Relaxed structures from a DFT study of HMe-amd adsorbed on Ir(111)

They can include metastable forms and reference structures, such as a clean host or a free molecule. Learned potentials proposed many of the starting structures, and made any amorphous part.

A slab (C4H10Ir96N2), relaxed in rev-vdW-DF2 with the first 64 atoms held:
112
Lattice="10.9144 0 0 -5.4572 9.4522 0 0 0 30" pbc="T T F"
Ir 1.364 0.788 6
Ir 4.093 0.788 6
Ir 6.822 0.788 6
Ir 9.55 0.788 6
Ir 0 3.151 6
Ir 2.729 3.151 6
Ir 5.457 3.151 6
Ir 8.186 3.151 6
Ir -1.364 5.514 6
Ir 1.364 5.514 6
Ir 4.093 5.514 6
Ir 6.822 5.514 6
Ir -2.729 7.877 6
Ir 0 7.877 6
Ir 2.729 7.877 6
Ir 5.457 7.877 6
Ir 0 0 8.228
Ir 2.729 0 8.228
Ir 5.457 0 8.228
Ir 8.186 0 8.228
Ir -1.364 2.363 8.228
Ir 1.364 2.363 8.228
Ir 4.093 2.363 8.228
Ir 6.822 2.363 8.228
Ir -2.729 4.726 8.228
Ir 0 4.726 8.228
Ir 2.729 4.726 8.228
Ir 5.457 4.726 8.228
Ir -4.093 7.089 8.228
Ir -1.364 7.089 8.228
Ir 1.364 7.089 8.228
Ir 4.093 7.089 8.228
Ir 0 1.575 10.456
Ir 2.729 1.575 10.456
Ir 5.457 1.575 10.456
Ir 8.186 1.575 10.456
Ir -1.364 3.938 10.456
Ir 1.364 3.938 10.456
Ir 4.093 3.938 10.456
Ir 6.822 3.938 10.456
Ir -2.729 6.301 10.456
Ir 0 6.301 10.456
Ir 2.729 6.301 10.456
Ir 5.457 6.301 10.456
Ir -4.093 8.665 10.456
Ir -1.364 8.665 10.456
Ir 1.364 8.665 10.456
Ir 4.093 8.665 10.456
Ir 1.364 0.788 12.684
Ir 4.093 0.788 12.684
Ir 6.822 0.788 12.684
Ir 9.55 0.788 12.684
Ir 0 3.151 12.684
Ir 2.729 3.151 12.684
Ir 5.457 3.151 12.684
Ir 8.186 3.151 12.684
Ir -1.364 5.514 12.684
Ir 1.364 5.514 12.684
Ir 4.093 5.514 12.684
Ir 6.822 5.514 12.684
Ir -2.729 7.877 12.684
Ir 0 7.877 12.684
Ir 2.729 7.877 12.684
Ir 5.457 7.877 12.684
Ir -0.001 0.005 14.892
Ir 8.181 0.005 14.9
Ir 4.099 2.346 14.899
Ir 1.367 2.353 14.901
Ir 6.826 2.357 14.905
Ir -2.723 4.731 14.904
Ir 0.007 4.724 14.892
Ir 2.739 4.722 14.893
Ir 5.463 4.723 14.899
Ir -4.091 7.094 14.888
Ir -1.362 7.072 14.892
Ir 1.354 7.079 14.922
Ir 4.093 7.094 14.894
Ir -2.712 9.432 14.925
Ir -0.019 9.427 14.943
Ir -1.361 2.404 14.951
Ir 0.015 1.565 17.087
Ir 2.745 1.558 17.093
Ir 5.472 1.563 17.092
Ir 8.198 1.581 17.092
Ir 1.432 3.885 17.065
Ir 4.115 3.923 17.081
Ir 6.808 3.91 17.084
Ir 0.098 6.247 17.108
Ir -2.795 6.297 17.101
Ir 2.769 6.296 17.077
Ir 5.453 6.295 17.075
Ir -4.122 8.672 17.068
Ir 1.397 8.659 17.082
Ir 4.102 8.665 17.079
Ir -1.341 3.98 17.2
Ir -1.349 8.61 17.177
N -0.853 5.464 18.792
C -2.007 6.339 19.03
N -1.609 7.812 19.191
H -2.484 8.281 19.463
H 0.691 4.285 19.593
H 0.407 7.785 19.833
C -0.146 4.895 19.957
H 7.71 4.856 20.03
C -2.917 5.909 20.167
H 7.074 6.505 20.155
C -0.562 8.162 20.182
H -0.504 9.257 20.238
H -0.825 4.25 20.536
H 0.252 5.688 20.609
H -2.434 6.019 21.155
H -0.809 7.748 21.174

A slab (C4H10Ir96N2), relaxed in rev-vdW-DF2 with the first 64 atoms held:
112
Lattice="10.9144 0 0 -5.4572 9.4522 0 0 0 30" pbc="T T F"
Ir 1.364 0.788 6
Ir 4.093 0.788 6
Ir 6.822 0.788 6
Ir 9.55 0.788 6
Ir 0 3.151 6
Ir 2.729 3.151 6
Ir 5.457 3.151 6
Ir 8.186 3.151 6
Ir -1.364 5.514 6
Ir 1.364 5.514 6
Ir 4.093 5.514 6
Ir 6.822 5.514 6
Ir -2.729 7.877 6
Ir 0 7.877 6
Ir 2.729 7.877 6
Ir 5.457 7.877 6
Ir 0 0 8.228
Ir 2.729 0 8.228
Ir 5.457 0 8.228
Ir 8.186 0 8.228
Ir -1.364 2.363 8.228
Ir 1.364 2.363 8.228
Ir 4.093 2.363 8.228
Ir 6.822 2.363 8.228
Ir -2.729 4.726 8.228
Ir 0 4.726 8.228
Ir 2.729 4.726 8.228
Ir 5.457 4.726 8.228
Ir -4.093 7.089 8.228
Ir -1.364 7.089 8.228
Ir 1.364 7.089 8.228
Ir 4.093 7.089 8.228
Ir 0 1.575 10.456
Ir 2.729 1.575 10.456
Ir 5.457 1.575 10.456
Ir 8.186 1.575 10.456
Ir -1.364 3.938 10.456
Ir 1.364 3.938 10.456
Ir 4.093 3.938 10.456
Ir 6.822 3.938 10.456
Ir -2.729 6.301 10.456
Ir 0 6.301 10.456
Ir 2.729 6.301 10.456
Ir 5.457 6.301 10.456
Ir -4.093 8.665 10.456
Ir -1.364 8.665 10.456
Ir 1.364 8.665 10.456
Ir 4.093 8.665 10.456
Ir 1.364 0.788 12.684
Ir 4.093 0.788 12.684
Ir 6.822 0.788 12.684
Ir 9.55 0.788 12.684
Ir 0 3.151 12.684
Ir 2.729 3.151 12.684
Ir 5.457 3.151 12.684
Ir 8.186 3.151 12.684
Ir -1.364 5.514 12.684
Ir 1.364 5.514 12.684
Ir 4.093 5.514 12.684
Ir 6.822 5.514 12.684
Ir -2.729 7.877 12.684
Ir 0 7.877 12.684
Ir 2.729 7.877 12.684
Ir 5.457 7.877 12.684
Ir 1.355 2.349 14.893
Ir 9.535 2.343 14.933
Ir 4.094 2.355 14.886
Ir 6.828 2.353 14.91
Ir -2.725 4.719 14.898
Ir 0.002 4.723 14.899
Ir 2.729 4.73 14.89
Ir 5.455 4.724 14.896
Ir -4.088 7.087 14.898
Ir -1.355 7.089 14.9
Ir 1.374 7.102 14.907
Ir 4.097 7.119 14.931
Ir -2.727 9.448 14.901
Ir 0.019 9.445 14.91
Ir 5.439 9.436 14.925
Ir 2.726 9.451 14.906
Ir 0.029 1.577 17.078
Ir 2.732 1.571 17.079
Ir 5.42 1.58 17.063
Ir 8.185 1.604 17.133
Ir 1.37 3.921 17.083
Ir 4.095 3.923 17.077
Ir 6.825 3.948 17.081
Ir -1.342 3.952 17.084
Ir 2.725 6.247 17.058
Ir -2.712 6.292 17.086
Ir 0.008 6.295 17.085
Ir 5.487 6.261 17.075
Ir -4.053 8.653 17.079
Ir -1.35 8.652 17.086
Ir 4.142 8.608 17.199
Ir 1.376 8.669 17.206
N 3.519 8.528 19.073
N 7.827 1.133 19.179
C 2.209 9.072 19.166
H 6.893 1.533 19.347
H 9.788 1.312 19.942
H 5.072 7.392 19.869
H 8.762 2.765 20.111
H 3.461 6.671 20.127
C 4.023 7.623 20.092
C 8.779 1.67 20.181
H 1.175 7.512 20.241
H 0.338 9.072 20.229
C 1.326 8.598 20.306
H 3.965 8.099 21.088
H 8.49 1.352 21.196
H 1.76 8.835 21.294

A slab (C4H10Ir96N2), relaxed in rev-vdW-DF2 with the first 64 atoms held:
112
Lattice="10.9144 0 0 -5.4572 9.4522 0 0 0 30" pbc="T T F"
Ir 1.364 0.788 6
Ir 4.093 0.788 6
Ir 6.822 0.788 6
Ir 9.55 0.788 6
Ir 0 3.151 6
Ir 2.729 3.151 6
Ir 5.457 3.151 6
Ir 8.186 3.151 6
Ir -1.364 5.514 6
Ir 1.364 5.514 6
Ir 4.093 5.514 6
Ir 6.822 5.514 6
Ir -2.729 7.877 6
Ir 0 7.877 6
Ir 2.729 7.877 6
Ir 5.457 7.877 6
Ir 0 0 8.228
Ir 2.729 0 8.228
Ir 5.457 0 8.228
Ir 8.186 0 8.228
Ir -1.364 2.363 8.228
Ir 1.364 2.363 8.228
Ir 4.093 2.363 8.228
Ir 6.822 2.363 8.228
Ir -2.729 4.726 8.228
Ir 0 4.726 8.228
Ir 2.729 4.726 8.228
Ir 5.457 4.726 8.228
Ir -4.093 7.089 8.228
Ir -1.364 7.089 8.228
Ir 1.364 7.089 8.228
Ir 4.093 7.089 8.228
Ir 0 1.575 10.456
Ir 2.729 1.575 10.456
Ir 5.457 1.575 10.456
Ir 8.186 1.575 10.456
Ir -1.364 3.938 10.456
Ir 1.364 3.938 10.456
Ir 4.093 3.938 10.456
Ir 6.822 3.938 10.456
Ir -2.729 6.301 10.456
Ir 0 6.301 10.456
Ir 2.729 6.301 10.456
Ir 5.457 6.301 10.456
Ir -4.093 8.665 10.456
Ir -1.364 8.665 10.456
Ir 1.364 8.665 10.456
Ir 4.093 8.665 10.456
Ir 1.364 0.788 12.684
Ir 4.093 0.788 12.684
Ir 6.822 0.788 12.684
Ir 9.55 0.788 12.684
Ir 0 3.151 12.684
Ir 2.729 3.151 12.684
Ir 5.457 3.151 12.684
Ir 8.186 3.151 12.684
Ir -1.364 5.514 12.684
Ir 1.364 5.514 12.684
Ir 4.093 5.514 12.684
Ir 6.822 5.514 12.684
Ir -2.729 7.877 12.684
Ir 0 7.877 12.684
Ir 2.729 7.877 12.684
Ir 5.457 7.877 12.684
Ir 8.19 0 14.894
Ir -1.346 2.349 14.932
Ir 1.367 2.351 14.918
Ir 4.097 2.357 14.888
Ir 6.828 2.36 14.896
Ir -2.725 4.725 14.895
Ir 0.007 4.721 14.899
Ir 2.735 4.722 14.892
Ir 5.466 4.726 14.893
Ir -4.087 7.109 14.929
Ir -1.363 7.092 14.899
Ir 1.367 7.087 14.899
Ir 4.102 7.089 14.892
Ir -5.45 9.448 14.92
Ir -2.744 9.442 14.929
Ir -0.002 9.449 14.899
Ir -0.015 1.579 17.136
Ir 2.781 1.585 17.076
Ir 5.471 1.572 17.081
Ir 8.174 1.566 17.087
Ir -1.363 3.947 17.075
Ir 4.108 3.933 17.082
Ir 6.831 3.934 17.081
Ir 1.386 3.954 17.073
Ir -2.702 6.281 17.073
Ir 0.011 6.294 17.086
Ir 2.737 6.292 17.083
Ir 5.448 6.278 17.065
Ir 4.062 8.641 17.066
Ir -1.333 8.656 17.086
Ir 1.37 8.656 17.082
Ir -4.071 8.656 17.227
H 1.399 1.674 19.111
N -4.415 8.659 19.285
N 0.405 1.451 19.359
H -3.25 6.968 19.645
H 0.148 3.488 19.709
H 5.917 6.676 19.777
C 0.364 0.142 19.895
C -4.194 7.4 20.006
H -1.276 2.507 20.107
C -0.181 2.544 20.164
H 9.488 0.463 20.995
H -4.123 7.566 21.09
C 4.966 9.349 21.099
H 0.159 2.497 21.21
H 4.71 8.289 21.185
H -0.008 0.225 22.034

A slab (C4H10Ir96N2), relaxed in rev-vdW-DF2 with the first 64 atoms held:
112
Lattice="10.9144 0 0 -5.4572 9.4522 0 0 0 30" pbc="T T F"
Ir 1.364 0.788 6
Ir 4.093 0.788 6
Ir 6.822 0.788 6
Ir 9.55 0.788 6
Ir 0 3.151 6
Ir 2.729 3.151 6
Ir 5.457 3.151 6
Ir 8.186 3.151 6
Ir -1.364 5.514 6
Ir 1.364 5.514 6
Ir 4.093 5.514 6
Ir 6.822 5.514 6
Ir -2.729 7.877 6
Ir 0 7.877 6
Ir 2.729 7.877 6
Ir 5.457 7.877 6
Ir 0 0 8.228
Ir 2.729 0 8.228
Ir 5.457 0 8.228
Ir 8.186 0 8.228
Ir -1.364 2.363 8.228
Ir 1.364 2.363 8.228
Ir 4.093 2.363 8.228
Ir 6.822 2.363 8.228
Ir -2.729 4.726 8.228
Ir 0 4.726 8.228
Ir 2.729 4.726 8.228
Ir 5.457 4.726 8.228
Ir -4.093 7.089 8.228
Ir -1.364 7.089 8.228
Ir 1.364 7.089 8.228
Ir 4.093 7.089 8.228
Ir 0 1.575 10.456
Ir 2.729 1.575 10.456
Ir 5.457 1.575 10.456
Ir 8.186 1.575 10.456
Ir -1.364 3.938 10.456
Ir 1.364 3.938 10.456
Ir 4.093 3.938 10.456
Ir 6.822 3.938 10.456
Ir -2.729 6.301 10.456
Ir 0 6.301 10.456
Ir 2.729 6.301 10.456
Ir 5.457 6.301 10.456
Ir -4.093 8.665 10.456
Ir -1.364 8.665 10.456
Ir 1.364 8.665 10.456
Ir 4.093 8.665 10.456
Ir 1.364 0.788 12.684
Ir 4.093 0.788 12.684
Ir 6.822 0.788 12.684
Ir 9.55 0.788 12.684
Ir 0 3.151 12.684
Ir 2.729 3.151 12.684
Ir 5.457 3.151 12.684
Ir 8.186 3.151 12.684
Ir -1.364 5.514 12.684
Ir 1.364 5.514 12.684
Ir 4.093 5.514 12.684
Ir 6.822 5.514 12.684
Ir -2.729 7.877 12.684
Ir 0 7.877 12.684
Ir 2.729 7.877 12.684
Ir 5.457 7.877 12.684
Ir 0.004 0.001 14.902
Ir 5.46 0 14.898
Ir 8.189 0.013 14.892
Ir -1.36 2.386 14.929
Ir 1.367 2.363 14.898
Ir 4.101 2.36 14.897
Ir 6.832 2.387 14.93
Ir -2.721 4.727 14.908
Ir -0.003 4.723 14.909
Ir 2.736 4.729 14.895
Ir 5.492 4.711 14.931
Ir -4.078 7.078 14.901
Ir -1.374 7.074 14.914
Ir 1.363 7.09 14.883
Ir 4.102 7.087 14.894
Ir -2.724 9.444 14.901
Ir 0.026 1.548 17.083
Ir 8.201 1.546 17.077
Ir 2.74 1.566 17.084
Ir 5.452 1.551 17.081
Ir -1.318 3.919 17.136
Ir 1.393 3.933 17.082
Ir 4.065 3.931 17.074
Ir 0.044 6.326 17.062
Ir 2.734 6.309 17.076
Ir 5.431 6.337 17.059
Ir -4.077 8.658 17.085
Ir -1.358 8.662 17.088
Ir 1.376 8.665 17.078
Ir 4.095 8.67 17.081
Ir 6.77 3.933 17.196
Ir -2.709 6.289 17.207
N 7.019 4.511 19.071
N -1.54 4.467 19.18
C -2.763 5.367 19.166
H -0.722 5.071 19.347
H 8.537 2.687 19.949
H 5.253 3.748 19.867
H -0.604 2.835 20.114
C 5.985 4.534 20.091
H 5.45 5.502 20.126
C -1.556 3.375 20.184
H -3.592 7.047 20.239
H -1.823 6.987 20.227
C -2.729 6.371 20.305
H 6.425 4.341 21.085
H -1.682 3.787 21.199
H -2.742 5.878 21.294

A slab (C4H10Ir96N2), relaxed in rev-vdW-DF2 with the first 64 atoms held:
112
Lattice="10.9144 0 0 -5.4572 9.4522 0 0 0 30" pbc="T T F"
Ir 1.364 0.788 6
Ir 4.093 0.788 6
Ir 6.822 0.788 6
Ir 9.55 0.788 6
Ir 0 3.151 6
Ir 2.729 3.151 6
Ir 5.457 3.151 6
Ir 8.186 3.151 6
Ir -1.364 5.514 6
Ir 1.364 5.514 6
Ir 4.093 5.514 6
Ir 6.822 5.514 6
Ir -2.729 7.877 6
Ir 0 7.877 6
Ir 2.729 7.877 6
Ir 5.457 7.877 6
Ir 0 0 8.228
Ir 2.729 0 8.228
Ir 5.457 0 8.228
Ir 8.186 0 8.228
Ir -1.364 2.363 8.228
Ir 1.364 2.363 8.228
Ir 4.093 2.363 8.228
Ir 6.822 2.363 8.228
Ir -2.729 4.726 8.228
Ir 0 4.726 8.228
Ir 2.729 4.726 8.228
Ir 5.457 4.726 8.228
Ir -4.093 7.089 8.228
Ir -1.364 7.089 8.228
Ir 1.364 7.089 8.228
Ir 4.093 7.089 8.228
Ir 0 1.575 10.456
Ir 2.729 1.575 10.456
Ir 5.457 1.575 10.456
Ir 8.186 1.575 10.456
Ir -1.364 3.938 10.456
Ir 1.364 3.938 10.456
Ir 4.093 3.938 10.456
Ir 6.822 3.938 10.456
Ir -2.729 6.301 10.456
Ir 0 6.301 10.456
Ir 2.729 6.301 10.456
Ir 5.457 6.301 10.456
Ir -4.093 8.665 10.456
Ir -1.364 8.665 10.456
Ir 1.364 8.665 10.456
Ir 4.093 8.665 10.456
Ir 1.364 0.788 12.684
Ir 4.093 0.788 12.684
Ir 6.822 0.788 12.684
Ir 9.55 0.788 12.684
Ir 0 3.151 12.684
Ir 2.729 3.151 12.684
Ir 5.457 3.151 12.684
Ir 8.186 3.151 12.684
Ir -1.364 5.514 12.684
Ir 1.364 5.514 12.684
Ir 4.093 5.514 12.684
Ir 6.822 5.514 12.684
Ir -2.729 7.877 12.684
Ir 0 7.877 12.684
Ir 2.729 7.877 12.684
Ir 5.457 7.877 12.684
Ir 5.466 0.014 14.887
Ir 8.192 0.004 14.908
Ir -1.362 2.363 14.896
Ir 1.367 2.363 14.898
Ir 4.096 2.375 14.922
Ir 6.828 2.398 14.944
Ir 0.001 4.729 14.893
Ir 2.737 4.725 14.904
Ir 5.459 4.722 14.902
Ir 8.176 4.718 14.903
Ir -1.364 7.09 14.885
Ir 1.379 7.095 14.884
Ir 6.817 7.077 14.902
Ir 5.46 9.444 14.901
Ir -2.729 9.45 14.894
Ir 4.138 7.064 14.96
Ir -2.657 6.333 17.029
Ir 2.719 1.544 17.081
Ir 5.469 1.544 17.075
Ir 0.009 1.568 17.089
Ir 8.201 1.573 17.089
Ir -1.335 3.93 17.078
Ir 1.34 3.929 17.078
Ir 4.057 3.896 17.103
Ir 0.01 6.303 17.072
Ir 2.679 6.329 17.067
Ir -4.088 8.667 17.083
Ir -1.35 8.669 17.077
Ir 1.362 8.663 17.079
Ir 4.099 8.684 17.094
Ir 6.836 3.916 17.196
Ir 5.42 6.301 17.298
N 6.423 5.102 18.908
N 4.171 4.33 19.18
C 5.1 5.482 19.212
H 3.224 4.687 19.374
H -2.475 5.167 19.51
H 5.471 2.815 19.874
C 7.463 5.503 19.877
H 3.73 2.459 20.026
H -3.422 6.593 20.031
C 4.493 3.24 20.134
C 4.816 6.435 20.35
H 3.765 6.755 20.282
H 5.433 7.338 20.276
H 7.248 5.005 20.839
H 4.5 3.624 21.168
H 4.982 5.962 21.335

A slab (C4H10Ir96N2), relaxed in rev-vdW-DF2 with the first 64 atoms held:
112
Lattice="10.9144 0 0 -5.4572 9.4522 0 0 0 30" pbc="T T F"
Ir 1.364 0.788 6
Ir 4.093 0.788 6
Ir 6.822 0.788 6
Ir 9.55 0.788 6
Ir 0 3.151 6
Ir 2.729 3.151 6
Ir 5.457 3.151 6
Ir 8.186 3.151 6
Ir -1.364 5.514 6
Ir 1.364 5.514 6
Ir 4.093 5.514 6
Ir 6.822 5.514 6
Ir -2.729 7.877 6
Ir 0 7.877 6
Ir 2.729 7.877 6
Ir 5.457 7.877 6
Ir 0 0 8.228
Ir 2.729 0 8.228
Ir 5.457 0 8.228
Ir 8.186 0 8.228
Ir -1.364 2.363 8.228
Ir 1.364 2.363 8.228
Ir 4.093 2.363 8.228
Ir 6.822 2.363 8.228
Ir -2.729 4.726 8.228
Ir 0 4.726 8.228
Ir 2.729 4.726 8.228
Ir 5.457 4.726 8.228
Ir -4.093 7.089 8.228
Ir -1.364 7.089 8.228
Ir 1.364 7.089 8.228
Ir 4.093 7.089 8.228
Ir 0 1.575 10.456
Ir 2.729 1.575 10.456
Ir 5.457 1.575 10.456
Ir 8.186 1.575 10.456
Ir -1.364 3.938 10.456
Ir 1.364 3.938 10.456
Ir 4.093 3.938 10.456
Ir 6.822 3.938 10.456
Ir -2.729 6.301 10.456
Ir 0 6.301 10.456
Ir 2.729 6.301 10.456
Ir 5.457 6.301 10.456
Ir -4.093 8.665 10.456
Ir -1.364 8.665 10.456
Ir 1.364 8.665 10.456
Ir 4.093 8.665 10.456
Ir 1.364 0.788 12.684
Ir 4.093 0.788 12.684
Ir 6.822 0.788 12.684
Ir 9.55 0.788 12.684
Ir 0 3.151 12.684
Ir 2.729 3.151 12.684
Ir 5.457 3.151 12.684
Ir 8.186 3.151 12.684
Ir -1.364 5.514 12.684
Ir 1.364 5.514 12.684
Ir 4.093 5.514 12.684
Ir 6.822 5.514 12.684
Ir -2.729 7.877 12.684
Ir 0 7.877 12.684
Ir 2.729 7.877 12.684
Ir 5.457 7.877 12.684
Ir 1.364 2.354 14.894
Ir 4.097 2.364 14.893
Ir 6.834 2.364 14.897
Ir 9.551 2.356 14.891
Ir -2.716 4.749 14.929
Ir 0.002 4.72 14.886
Ir 2.733 4.724 14.897
Ir 5.472 4.732 14.899
Ir -4.062 7.08 14.938
Ir -1.345 7.091 14.893
Ir 1.367 7.083 14.902
Ir 4.099 7.088 14.909
Ir -2.714 9.44 14.918
Ir 0.003 9.449 14.892
Ir 2.698 9.423 14.949
Ir 5.458 9.439 14.907
Ir 0.006 1.564 17.081
Ir 2.726 1.594 17.075
Ir 5.478 1.636 17.065
Ir 8.198 1.572 17.085
Ir -1.345 3.893 17.069
Ir 1.38 3.917 17.075
Ir 4.108 3.943 17.079
Ir 6.838 3.94 17.084
Ir 0.052 6.23 17.099
Ir 2.773 6.282 17.083
Ir 5.474 6.297 17.096
Ir -4.09 8.674 17.084
Ir -1.362 8.748 17.105
Ir 4.094 8.654 17.095
Ir -2.67 6.314 17.187
Ir 1.33 8.652 17.21
N -0.185 8.327 18.78
C -0.372 6.886 19.025
N -1.872 6.604 19.213
H -2.335 7.475 19.511
H 5.308 0.801 19.626
H -1.783 4.576 19.801
H 1.534 6.642 19.95
C -0.171 9.208 19.962
H 7.59 5.403 20.129
C 0.496 6.338 20.144
H 0.472 5.241 20.16
C -2.233 5.517 20.15
H 0.72 9.01 20.579
H -1.081 9.055 20.572
H 0.195 6.718 21.137
H -1.894 5.742 21.173
